Crystal record: CaMgAsI (Pmm2)

The formula and the starting structure were drawn at random, so another structure may well be more stable.

How was it computed?
Structure relaxed by PBEsol in the program GPAW. Also run on that structure: G0W0@PBE (ABINIT) and LAK (VASP). Relaxed separately: the machine-learned potential MACE-MPA-0.

Computing times, on virtual CPUs of a shared server
Method | k-points | One run
PBEsol (GPAW) | 6×6×4 | 76 s on 2 CPUs
LAK (VASP) | 6×6×4 | not given
PBE0 (VASP) | 4×3×2 | not given
G0W0@PBE (ABINIT) | 3×3×2 | not given
MACE-MPA-0 | n/a | under 1 s on 1 CPU
One run is the wall time to compute the 4-atom cell from scratch, at fixed geometry with those k-points, plus any analysis of its bands, orbitals and charges, which differs between methods.

The G0W0@PBE k-mesh misses a band edge, which was reached by a step of 0.08 eV along the PBEsol bands. Spin-orbit coupling is left out of the properties listed below, though the crystal holds I. The formation energy's elemental references include the I2 molecule.

Where are the atoms?
The crystal is orthorhombic (Pmm2). Its primitive cell in extended XYZ format, in Å:
4
Lattice="-4.4981 0 0 0 -4.7137 0 0 0 6.7495" pbc="T T T"
Mg -2.249 -2.357 0.839
Ca 0 0 3.454
As 0 -2.357 1.972
I -2.249 0 5.639

Ca has 2 As at 2.78 and 2 I at 3.14 Å; Mg has 2 As at 2.52 and 2 I at 3.06 Å.

What does the calculation predict?
Band gap (eV): PBEsol gives 1.02, G0W0@PBE gives 2.02, LAK gives 1.70
Formation energy (eV/atom): PBEsol gives −0.908, MACE-MPA-0 gives −0.951
Volume per atom (Å³): PBEsol gives 35.78, MACE-MPA-0 gives 36.57
Harmonic-mean electron mass (m_e): PBEsol gives 0.202
Highest TO phonon at Γ (cm⁻¹): PBEsol gives 336, MACE-MPA-0 gives 359

In PBEsol the gap is indirect; the valence edge is mainly As p.

What is known of its stability?
At 0 K, PBEsol finds almost no stiffness against one strain, though local-orbital LDA in the program SIESTA finds no imaginary vibration at the zone centre.